Relaxed structures: Pm-3m ScPt(110) on Fm-3m LaTe(100)

4 cells of ScPt(110) on 3 of LaTe(100), with [001] along [001]; the film is strained by +4.5% and −1.5% in the plane and −0.7% along its normal. The learned potential PET-MAD placed the film on the substrate, for up to three pairs of terminations. DFT then relaxed up to 6 Å on each side of the interface, with the rest of the substrate held and the rest of the film rigid, and the same atoms of each slab alone.

The interface (12 La, 20 Pt, 20 Sc and 12 Te atoms), relaxed in r2SCAN+rVV10:
64
Lattice="4.5725 4.5725 0 -9.1449 4.5725 0 0 0 35.84" pbc="T T F"
Te -9.13 4.565 7.087
Te -4.557 4.565 7.087
Te 0.015 4.565 7.087
La -2.271 2.28 7.499
La -6.843 6.853 7.499
La -2.271 6.853 7.499
La -4.565 4.566 10.419
La 0.008 4.566 10.419
La -4.565 9.139 10.419
Te -2.278 2.281 10.574
Te -6.85 6.853 10.574
Te -2.278 6.853 10.574
Te -4.571 9.136 13.634
Te -4.574 4.554 13.699
Te -0.008 4.559 13.705
La -2.286 2.264 13.802
La -6.856 6.848 13.767
La -2.298 6.848 13.82
La 4.541 4.541 16.798
La 0.074 4.451 16.991
La -4.67 4.642 16.981
Te -6.883 6.823 17.001
Te -2.397 2.345 17.099
Te -2.2 6.745 17.129
Pt -3.092 7.571 19.639
Pt -1.598 1.523 19.699
Sc 3.348 3.349 19.727
Sc -7.998 5.707 19.728
Sc -0.022 6.81 19.741
Sc -2.309 4.503 19.751
Pt 0.443 4.046 19.866
Pt -5.055 4.983 19.855
Pt -3.379 3.294 21.946
Pt -4.527 9.018 21.932
Sc -0.617 2.773 21.975
Sc -6.334 3.927 21.958
Sc 1.715 5.112 21.973
Pt -1.19 5.682 21.956
Sc -4.013 6.252 21.96
Pt -6.87 6.788 21.985
Sc 1.015 1.186 24.245
Pt -1.842 1.757 24.245
Sc 3.302 3.472 24.245
Pt 0.444 4.043 24.245
Sc -2.414 4.615 24.245
Pt -5.272 5.187 24.245
Sc -0.128 6.901 24.245
Pt -2.985 7.473 24.245
Sc -0.697 2.896 26.528
Sc -6.413 4.039 26.528
Sc 1.589 5.183 26.528
Sc -4.126 6.326 26.528
Pt 2.162 2.325 26.571
Pt -3.553 3.468 26.571
Pt 4.448 4.611 26.571
Pt -1.267 5.754 26.571
Pt -1.842 1.754 28.619
Pt 0.444 4.04 28.619
Pt -5.271 5.183 28.619
Pt -2.985 7.469 28.619
Sc 1.018 1.186 28.801
Sc 3.304 3.472 28.801
Sc -2.411 4.615 28.801
Sc -0.125 6.902 28.801

The strained slab of Pm-3m ScPt(110) alone (20 Pt and 20 Sc atoms), relaxed in r2SCAN+rVV10:
40
Lattice="4.5725 4.5725 0 -9.1449 4.5725 0 0 0 22.4" pbc="T T F"
Sc 1.028 1.095 6.654
Sc 3.314 3.381 6.654
Sc -2.402 4.525 6.654
Sc -0.115 6.81 6.654
Pt -1.823 1.661 6.836
Pt 0.463 3.947 6.836
Pt -5.252 5.09 6.836
Pt -2.966 7.377 6.836
Pt 2.188 2.222 8.877
Sc -0.698 2.822 8.938
Pt -3.527 3.365 8.879
Sc -6.413 3.964 8.938
Pt 4.473 4.509 8.881
Sc 1.589 5.107 8.938
Pt -1.243 5.652 8.88
Sc -4.127 6.251 8.938
Sc 0.926 1.198 11.198
Pt -1.932 1.77 11.198
Sc 3.212 3.484 11.198
Pt 0.355 4.056 11.198
Sc -2.503 4.628 11.198
Pt -5.361 5.199 11.198
Sc -0.217 6.914 11.198
Pt -3.075 7.485 11.198
Pt 2.073 2.337 13.524
Sc -0.786 2.909 13.481
Pt -3.643 3.48 13.524
Sc -6.502 4.052 13.481
Pt 4.359 4.624 13.524
Sc 1.5 5.195 13.481
Pt -1.356 5.767 13.524
Sc -4.215 6.338 13.481
Pt -1.931 1.766 15.572
Pt 0.355 4.052 15.572
Pt -5.36 5.196 15.572
Pt -3.074 7.482 15.572
Sc 0.929 1.198 15.754
Sc 3.215 3.485 15.754
Sc -2.5 4.628 15.754
Sc -0.214 6.914 15.754
